Relaxed surfaces of Sc27GeN24 (P4mm)

Miller indices refer to the conventional cell with roughly a = 4.5 Å, c = 31.6 Å. A slab's termination, or an adsorbate's site, needn't be the most stable one. Unless it was free, the lattice is the bulk crystal's, which may come from another functional.

A (101) slab (3 Ge, 72 N and 81 Sc atoms), relaxed in r2SCAN with the first 58 atoms held:
156
Lattice="4.4911 0 0 0 31.7548 0 0 0 27.9217" pbc="T T F"
Sc 0 12.617 11.579
N 2.246 12.621 11.58
Sc 0 28.495 11.579
N 2.246 28.462 11.575
Sc 2.246 14.833 11.896
N 0 14.858 11.899
Ge 2.246 31.127 11.955
Sc 0 1.192 12.215
Sc 0 17.04 12.211
N 2.246 17.091 12.218
N 0 3.321 12.52
Sc 2.246 3.514 12.547
N 0 19.334 12.539
Sc 2.246 19.265 12.529
N 2.246 5.59 12.844
Sc 0 21.421 12.837
Sc 0 5.667 12.855
N 2.246 21.59 12.861
N 0 7.832 13.164
Sc 2.246 7.884 13.172
Sc 2.246 23.765 13.172
Sc 0 10.089 13.486
N 2.246 10.067 13.483
N 2.246 25.996 13.491
Sc 0 26.079 13.503
N 0 12.303 13.803
Sc 2.246 12.304 13.803
Sc 2.246 28.177 13.802
N 0 28.328 13.824
Sc 0 14.516 14.119
N 2.246 14.534 14.122
Sc 0 30.463 14.129
N 0 0.823 14.431
Sc 2.246 0.874 14.438
Sc 2.246 16.74 14.437
N 0 16.773 14.441
N 2.246 3.004 14.743
Sc 0 3.088 14.755
Sc 0 18.947 14.752
N 2.246 18.998 14.759
N 0 5.282 15.068
Sc 2.246 5.35 15.078
Sc 2.246 21.221 15.077
N 0 21.272 15.084
N 2.246 7.515 15.387
Sc 0 7.552 15.392
Sc 0 23.447 15.395
N 2.246 23.45 15.395
N 0 9.754 15.707
Sc 2.246 9.771 15.709
N 0 25.678 15.714
Sc 2.246 25.666 15.712
Sc 0 11.982 16.025
N 2.246 11.986 16.026
N 2.246 27.827 16.021
Sc 0 27.859 16.025
N 0 14.222 16.345
Sc 2.246 14.198 16.342
N 0 15.749 7.45
Sc 2.246 15.765 7.459
Ge 2.246 0.16 7.704
Sc 0 1.829 7.844
N 2.246 17.808 7.824
Sc 0 17.781 7.855
N 0 3.923 8.045
N 0 20.029 8.144
Sc 2.246 4.189 8.159
Sc 2.246 19.949 8.174
N 2.246 6.214 8.429
Sc 0 22.067 8.445
N 2.246 22.273 8.419
Sc 0 6.319 8.486
N 0 8.439 8.744
Sc 2.246 8.508 8.792
Sc 2.246 24.406 8.784
N 2.246 26.662 9.028
Sc 0 10.687 9.117
N 2.246 10.667 9.082
Sc 0 26.75 9.107
N 0 12.843 9.409
Sc 2.246 12.828 9.434
N 0 28.928 9.447
Sc 0 31.057 9.369
Sc 0 15.076 9.501
N 2.246 15.128 9.506
Sc 2.246 28.778 9.488
N 0 1.474 10.009
N 0 17.433 9.997
Sc 2.246 17.394 10.026
Sc 2.246 1.488 10.075
Sc 0 3.705 10.323
N 2.246 3.684 10.266
Sc 0 19.606 10.336
N 2.246 19.643 10.296
N 0 5.932 10.595
N 0 21.905 10.615
Sc 2.246 21.879 10.648
Sc 2.246 5.97 10.651
N 2.246 8.159 10.925
Sc 0 24.099 10.943
N 2.246 24.099 10.907
Sc 0 8.175 10.966
N 0 26.327 11.235
N 0 10.374 11.256
Sc 2.246 10.378 11.291
Sc 2.246 26.29 11.291
Ge 2.246 30.442 16.425
Sc 0 0.57 16.638
Sc 0 16.439 16.634
N 2.246 16.465 16.663
N 0 2.71 16.985
Sc 2.246 2.876 16.959
Sc 2.246 18.641 16.957
N 0 18.686 16.99
Sc 0 5.018 17.268
N 2.246 4.961 17.297
Sc 0 20.795 17.273
N 2.246 20.924 17.312
N 0 7.195 17.621
Sc 2.246 7.228 17.589
Sc 2.246 23.103 17.616
Sc 0 9.434 17.902
N 2.246 9.406 17.928
N 2.246 25.313 17.934
Sc 0 25.403 17.904
Sc 2.246 27.561 18.313
N 0 27.68 18.328
N 0 11.709 18.414
Sc 2.246 11.748 18.428
Sc 0 13.999 18.492
N 2.246 13.992 18.511
Sc 0 29.912 18.459
N 0 0.198 18.832
Sc 2.246 16.149 18.809
N 0 16.168 18.833
Sc 2.246 0.34 18.928
N 2.246 2.384 19.141
Sc 0 2.506 19.118
Sc 0 18.336 19.149
N 2.246 18.375 19.166
Sc 2.246 20.56 19.429
N 0 4.624 19.468
Sc 2.246 4.704 19.463
N 0 20.619 19.462
N 2.246 6.811 19.786
Sc 0 6.865 19.757
N 2.246 22.763 19.787
Sc 0 22.725 19.928
Sc 2.246 24.963 20.048
N 0 9.032 20.097
Sc 2.246 9.039 20.07
N 0 24.966 20.07
Sc 0 27.021 20.428
N 2.246 27.034 20.409
Sc 0 11.062 20.467
N 2.246 11.088 20.475
